Relaxed surfaces of Be5CN2 (R-3m)

Miller indices refer to the conventional cell with roughly a = 3.0 Å, c = 23.7 Å. A slab's termination, or an adsorbate's site, needn't be the most stable one. Unless it was free, the lattice is the bulk crystal's, which may come from another functional.

A (0001) slab (20 Be, 4 C and 8 N atoms), relaxed in r2SCAN:
32
Lattice="3.0091 0 0 0 5.212 0 0 0 28.7413" pbc="T T F"
Be 0 1.637 7.693
N 1.505 2.424 8.082
N 0 0.077 8.235
Be 0 3.642 8.442
Be 1.505 0.663 8.694
Be 1.505 2.556 9.868
Be 0 5.193 9.993
C 0 3.436 10.484
C 1.505 0.83 10.583
Be 1.505 4.282 11.138
Be 0 1.722 11.155
Be 1.505 0.831 12.483
Be 0 3.438 12.507
N 0 1.708 12.867
N 1.505 4.293 12.854
Be 0 1.742 14.376
Be 1.505 4.338 14.365
N 0 1.788 15.888
N 1.505 4.372 15.874
Be 1.505 2.643 16.234
Be 0 0.037 16.258
Be 0 1.799 17.603
Be 1.505 4.358 17.586
C 0 0.038 18.158
C 1.505 2.645 18.257
Be 1.505 0.888 18.748
Be 0 3.525 18.873
Be 0 0.206 20.047
Be 1.505 2.439 20.3
N 1.505 0.792 20.506
N 0 3.656 20.659
Be 1.505 4.444 21.048

A (0001) slab (10 Be, 2 C and 4 N atoms), relaxed in r2SCAN with the first 6 atoms held:
16
Lattice="3.0091 0 0 -1.5046 2.606 0 0 0 27.3987" pbc="T T F"
Be 0 1.737 11.149
N 0 1.737 12.66
Be 0 0 13.028
Be 0 1.737 14.371
C 0 0 14.98
Be 1.505 0.869 15.588
Be 0 0 6.815
C 1.505 0.869 7.293
Be 0 1.737 7.91
Be 1.505 0.869 9.289
N 0 1.737 9.637
Be 0 0 16.932
N 1.505 0.869 17.299
Be 1.505 0.869 18.81
N 1.505 0.869 20.347
Be 0 1.737 20.526
